Relaxed crystal structures

NbBe2C2 (P-3m1), relaxed in r2SCAN:
{"group": "P-3m1", "cell": {"a": 3.085, "c": 5.239}, "sites": [["Nb", "1a", 0, 0, 0], ["Be", "2d", "1/3", "2/3", 0.6278], ["C", "2d", "1/3", "2/3", 0.2702]]}

K2IrC2 (P-3m1), relaxed in r2SCAN:
{"group": "P-3m1", "cell": {"a": 5.255, "c": 5.104}, "sites": [["K", "2d", "1/3", "2/3", 0.2673], ["Ir", "1a", 0, 0, 0], ["C", "2c", 0, 0, 0.3726]]}

Pr2BC2 (I4/mmm), relaxed in r2SCAN:
{"group": "I4/mmm", "cell": {"a": 3.868, "c": 11.122}, "sites": [["Pr", "4e", 0, 0, 0.3549], ["B", "2a", 0, 0, 0], ["C", "4e", 0, 0, 0.1331]]}

Pr2BC2 (C2/m), relaxed in r2SCAN:
{"group": "I2/m", "cell": {"a": 3.883, "b": 3.875, "c": 11.129, "beta": 96.26}, "sites": [["Pr", "4i", 0.0331, 0, 0.3558], ["B", "2a", 0, 0, 0], ["C", "4i", 0.9781, 0, 0.1316]]}

Lu2BC2 (I4/mmm), relaxed in PBEsol:
{"group": "I4/mmm", "cell": {"a": 3.452, "c": 10.802}, "sites": [["Lu", "4e", 0, 0, 0.351], ["B", "2a", 0, 0, 0], ["C", "4e", 0, 0, 0.1385]]}

Ca2ReC2 (Pnma), relaxed in PBEsol:
{"group": "Pnma", "cell": {"a": 6.682, "b": 5.139, "c": 10.13}, "sites": [["Ca", "4c", 0.0364, 0.25, 0.2167], ["Ca", "4c", 0.1863, 0.25, 0.5444], ["Re", "4c", 0.2357, 0.25, 0.849], ["C", "4c", 0.2943, 0.25, 0.0267], ["C", "4c", 0.4683, 0.25, 0.7352]]}

Ca2TcC2 (Pnma), relaxed in PBEsol:
{"group": "Pnma", "cell": {"a": 6.672, "b": 5.119, "c": 10.14}, "sites": [["Ca", "4c", 0.0376, 0.25, 0.2139], ["Ca", "4c", 0.1842, 0.25, 0.5459], ["Tc", "4c", 0.235, 0.25, 0.8484], ["C", "4c", 0.293, 0.25, 0.0235], ["C", "4c", 0.4669, 0.25, 0.7351]]}

Sr2ReC2 (Pnma), relaxed in PBEsol:
{"group": "Pnma", "cell": {"a": 6.791, "b": 5.401, "c": 11.071}, "sites": [["Sr", "4c", 0.0513, 0.25, 0.2033], ["Sr", "4c", 0.1894, 0.25, 0.5398], ["Re", "4c", 0.2327, 0.25, 0.838], ["C", "4c", 0.2755, 0.25, 0.0021], ["C", "4c", 0.4704, 0.25, 0.7402]]}

Mg2ReC2 (Pnma), relaxed in r2SCAN:
{"group": "Pnma", "cell": {"a": 6.497, "b": 4.66, "c": 9.159}, "sites": [["Mg", "4c", 0.0339, 0.25, 0.2197], ["Mg", "4c", 0.1706, 0.25, 0.5463], ["Re", "4c", 0.2371, 0.25, 0.8615], ["C", "4c", 0.3119, 0.25, 0.0553], ["C", "4c", 0.4606, 0.25, 0.7247]]}
